Relaxed structures: Pm-3m ScPd3(100) on Im-3m Mo(110)

4 cells of ScPd3(100) on 9 of Mo(110), with [001] along [1-12]; the film is strained by +3.1% and −2.8% in the plane and +0.2% along its normal. The learned potential PET-MAD placed the film on the substrate, for up to three pairs of terminations. DFT then relaxed up to 6 Å on each side of the interface, with the rest of the substrate held and the rest of the film rigid, and the same atoms of each slab alone.

The interface (54 Mo, 36 Pd and 12 Sc atoms), relaxed in r2SCAN+rVV10:
102
Lattice="0 7.713 0 -8.1809 0 0 0 0 38.4" pbc="T T F"
Mo -7.273 1.288 7.651
Mo -4.546 1.288 7.651
Mo -1.819 1.288 7.651
Mo -5.455 3.859 7.651
Mo -2.728 3.859 7.651
Mo -0.001 3.859 7.651
Mo -6.364 6.43 7.651
Mo -3.637 6.43 7.651
Mo -0.91 6.43 7.651
Mo -5.454 0 9.771
Mo -2.727 0 9.771
Mo 0 0 9.771
Mo -6.363 2.571 9.771
Mo -3.636 2.571 9.771
Mo -0.909 2.571 9.771
Mo -7.272 5.142 9.771
Mo -4.545 5.142 9.771
Mo -1.818 5.142 9.771
Mo -7.272 1.286 11.997
Mo -4.545 1.286 11.997
Mo -1.818 1.286 11.997
Mo -5.454 3.857 11.997
Mo -2.727 3.857 11.997
Mo 0 3.857 11.997
Mo -6.363 6.428 11.997
Mo -3.636 6.428 11.997
Mo -0.909 6.428 11.997
Mo -8.178 0.003 14.207
Mo -2.727 0.001 14.213
Mo -6.353 2.572 14.209
Mo -3.631 2.57 14.21
Mo -0.915 2.569 14.218
Mo -7.278 5.142 14.208
Mo -4.537 5.144 14.219
Mo -1.822 5.145 14.209
Mo -5.452 7.711 14.207
Mo -7.267 1.294 16.416
Mo -4.53 1.28 16.442
Mo -1.81 1.278 16.44
Mo -0.001 3.848 16.41
Mo -5.448 3.868 16.418
Mo -6.358 6.423 16.418
Mo -3.639 6.435 16.45
Mo -0.92 6.437 16.431
Mo -2.726 3.858 16.457
Mo -7.289 5.092 18.55
Mo -8.137 0.022 18.57
Mo -0.908 2.501 18.646
Mo -3.643 2.573 18.568
Mo -6.345 2.653 18.562
Mo -1.791 5.135 18.563
Mo -5.496 7.693 18.584
Mo -4.54 5.207 18.676
Mo -2.715 7.699 18.719
Pd -6.908 1.624 20.778
Pd -2.521 1.89 20.828
Pd -4.841 3.618 20.78
Pd -0.49 3.97 20.761
Pd -6.586 5.908 20.809
Pd -2.824 5.675 20.857
Pd -4.571 0.063 20.957
Pd -0.765 7.478 20.955
Pd -6.761 3.775 22.779
Pd -2.663 3.776 22.794
Sc -4.718 1.866 22.94
Sc -0.606 1.862 22.869
Sc -4.723 5.694 22.891
Sc -0.614 5.689 22.947
Pd -6.758 7.636 22.896
Pd -2.665 7.64 22.913
Pd -6.756 1.87 24.825
Pd -2.663 1.868 24.83
Pd -4.708 3.788 24.825
Pd -0.62 3.765 24.824
Pd -6.753 5.687 24.827
Pd -2.664 5.69 24.83
Pd -4.715 7.628 24.842
Pd -0.613 7.644 24.841
Sc -4.709 1.849 26.794
Sc -0.619 1.849 26.794
Pd -6.754 3.78 26.817
Pd -2.663 3.78 26.817
Sc -4.709 5.705 26.794
Sc -0.619 5.705 26.794
Pd -6.754 7.636 26.817
Pd -2.663 7.636 26.817
Pd -6.753 1.85 28.809
Pd -2.663 1.85 28.809
Pd -4.709 3.777 28.81
Pd -0.619 3.777 28.81
Pd -6.753 5.707 28.809
Pd -2.663 5.707 28.809
Pd -4.709 7.634 28.81
Pd -0.619 7.634 28.81
Sc -4.708 1.851 30.73
Sc -0.617 1.851 30.73
Pd -6.759 3.777 30.73
Pd -2.668 3.777 30.73
Sc -4.708 5.707 30.73
Sc -0.617 5.707 30.73
Pd -6.759 7.634 30.73
Pd -2.668 7.634 30.73

The strained slab of Pm-3m ScPd3(100) alone (36 Pd and 12 Sc atoms), relaxed in r2SCAN+rVV10:
48
Lattice="0 7.713 0 -8.1809 0 0 0 0 23.04" pbc="T T F"
Pd -6.732 1.847 6.625
Pd -2.642 1.847 6.625
Pd -6.732 5.703 6.625
Pd -2.642 5.703 6.625
Pd -4.687 3.775 6.657
Pd -0.597 3.775 6.657
Pd -4.687 7.632 6.657
Pd -0.597 7.632 6.657
Sc -4.687 1.846 8.527
Sc -0.597 1.846 8.527
Sc -4.687 5.703 8.527
Sc -0.597 5.703 8.527
Pd -6.732 3.775 8.555
Pd -2.642 3.775 8.555
Pd -6.732 7.632 8.555
Pd -2.642 7.632 8.555
Pd -6.732 1.847 10.524
Pd -2.642 1.847 10.524
Pd -4.687 3.775 10.531
Pd -0.596 3.775 10.531
Pd -6.732 5.704 10.524
Pd -2.642 5.704 10.524
Pd -4.687 7.631 10.531
Pd -0.596 7.631 10.531
Sc -4.687 1.845 12.468
Sc -0.596 1.845 12.468
Pd -6.731 3.776 12.49
Pd -2.641 3.776 12.49
Sc -4.687 5.702 12.468
Sc -0.596 5.702 12.468
Pd -6.731 7.633 12.49
Pd -2.641 7.633 12.49
Pd -6.73 1.847 14.483
Pd -2.64 1.847 14.483
Pd -4.687 3.774 14.484
Pd -0.596 3.774 14.484
Pd -6.73 5.703 14.483
Pd -2.64 5.703 14.483
Pd -4.687 7.63 14.484
Pd -0.596 7.63 14.484
Sc -4.685 1.848 16.403
Sc -0.595 1.848 16.403
Pd -6.736 3.774 16.403
Pd -2.646 3.774 16.403
Sc -4.685 5.704 16.403
Sc -0.595 5.704 16.403
Pd -6.736 7.63 16.403
Pd -2.646 7.63 16.403

The interface (54 Mo, 36 Pd and 12 Sc atoms), relaxed in r2SCAN+rVV10:
102
Lattice="0 7.713 0 -8.1809 0 0 0 0 38.4" pbc="T T F"
Mo -7.273 1.288 7.581
Mo -4.546 1.288 7.581
Mo -1.819 1.288 7.581
Mo -5.455 3.859 7.581
Mo -2.728 3.859 7.581
Mo -0.001 3.859 7.581
Mo -6.364 6.43 7.581
Mo -3.637 6.43 7.581
Mo -0.91 6.43 7.581
Mo -5.454 0 9.701
Mo -2.727 0 9.701
Mo 0 0 9.701
Mo -6.363 2.571 9.701
Mo -3.636 2.571 9.701
Mo -0.909 2.571 9.701
Mo -7.272 5.142 9.701
Mo -4.545 5.142 9.701
Mo -1.818 5.142 9.701
Mo -7.272 1.286 11.927
Mo -4.545 1.286 11.927
Mo -1.818 1.286 11.927
Mo -5.454 3.857 11.927
Mo -2.727 3.857 11.927
Mo 0 3.857 11.927
Mo -6.363 6.428 11.927
Mo -3.636 6.428 11.927
Mo -0.909 6.428 11.927
Mo -8.179 0.002 14.142
Mo -5.459 0.001 14.149
Mo -6.362 2.571 14.133
Mo -3.636 2.571 14.14
Mo -0.907 2.571 14.139
Mo -7.265 5.141 14.149
Mo -4.545 5.141 14.142
Mo -1.812 5.145 14.135
Mo -2.731 7.71 14.135
Mo -3.637 6.42 16.348
Mo -0.906 6.433 16.349
Mo -7.272 1.277 16.38
Mo -4.561 1.283 16.358
Mo -1.818 1.278 16.355
Mo -8.164 3.857 16.359
Mo -5.451 3.864 16.38
Mo -2.724 3.863 16.354
Mo -6.362 6.427 16.368
Mo -5.43 0.025 18.548
Mo -3.599 2.577 18.473
Mo -0.942 2.564 18.477
Mo -7.292 5.113 18.547
Mo -1.797 5.206 18.503
Mo -2.744 7.648 18.503
Mo -8.15 0.087 18.563
Mo -6.361 2.568 18.626
Mo -4.572 5.054 18.56
Pd -2.126 0.874 20.843
Pd -2.398 4.25 20.841
Pd -6.454 0.551 20.923
Pd -6.254 4.578 20.921
Sc -4.477 2.478 21.146
Sc -0.049 2.649 21.147
Sc -0.36 6.362 21.089
Sc -4.165 6.478 21.087
Pd -6.352 6.42 22.919
Pd -2.262 6.419 22.899
Pd -4.297 0.622 22.972
Pd -0.229 0.634 22.965
Pd -6.352 2.564 22.998
Pd -2.262 2.563 22.991
Pd -4.295 4.493 22.963
Pd -0.226 4.504 22.974
Pd -6.348 0.626 24.945
Pd -2.266 0.613 24.945
Pd -6.355 4.501 24.945
Pd -2.257 4.513 24.945
Sc -4.29 2.572 24.973
Sc -0.233 2.555 24.974
Sc -4.324 6.409 24.96
Sc -0.199 6.431 24.96
Pd -4.306 0.635 26.897
Pd -0.216 0.635 26.897
Pd -6.353 2.563 26.901
Pd -2.262 2.563 26.901
Pd -4.306 4.492 26.897
Pd -0.216 4.492 26.897
Pd -6.353 6.42 26.901
Pd -2.262 6.42 26.901
Pd -6.353 0.636 28.86
Pd -2.262 0.636 28.86
Sc -4.305 2.563 28.935
Sc -0.215 2.563 28.935
Pd -6.353 4.493 28.86
Pd -2.262 4.493 28.86
Sc -4.305 6.419 28.935
Sc -0.215 6.419 28.935
Pd -4.307 0.634 30.785
Pd -0.216 0.634 30.785
Pd -6.353 2.563 30.796
Pd -2.263 2.563 30.796
Pd -4.307 4.491 30.785
Pd -0.216 4.491 30.785
Pd -6.353 6.42 30.796
Pd -2.263 6.42 30.796

The strained slab of Pm-3m ScPd3(100) alone (36 Pd and 12 Sc atoms), relaxed in r2SCAN+rVV10:
48
Lattice="0 7.713 0 -8.1809 0 0 0 0 23.04" pbc="T T F"
Pd -6.347 0.636 6.63
Pd -2.257 0.636 6.63
Pd -6.347 4.493 6.63
Pd -2.257 4.493 6.63
Sc -4.302 2.564 6.736
Sc -0.211 2.564 6.736
Sc -4.302 6.421 6.736
Sc -0.211 6.421 6.736
Pd -4.302 0.636 8.561
Pd -0.212 0.636 8.561
Pd -6.347 2.564 8.554
Pd -2.257 2.564 8.554
Pd -4.302 4.492 8.561
Pd -0.212 4.492 8.561
Pd -6.347 6.421 8.554
Pd -2.257 6.421 8.554
Pd -6.347 0.636 10.554
Pd -2.257 0.636 10.554
Sc -4.302 2.564 10.565
Sc -0.211 2.564 10.565
Pd -6.347 4.492 10.554
Pd -2.257 4.492 10.554
Sc -4.302 6.421 10.565
Sc -0.211 6.421 10.565
Pd -4.301 0.636 12.505
Pd -0.211 0.636 12.505
Pd -6.348 2.564 12.509
Pd -2.257 2.564 12.509
Pd -4.301 4.493 12.505
Pd -0.211 4.493 12.505
Pd -6.348 6.421 12.509
Pd -2.257 6.421 12.509
Pd -6.348 0.637 14.469
Pd -2.257 0.637 14.469
Sc -4.301 2.564 14.543
Sc -0.21 2.564 14.543
Pd -6.348 4.494 14.469
Pd -2.257 4.494 14.469
Sc -4.301 6.42 14.543
Sc -0.21 6.42 14.543
Pd -4.302 0.635 16.393
Pd -0.211 0.635 16.393
Pd -6.348 2.564 16.404
Pd -2.258 2.564 16.404
Pd -4.302 4.492 16.393
Pd -0.211 4.492 16.393
Pd -6.348 6.421 16.404
Pd -2.258 6.421 16.404
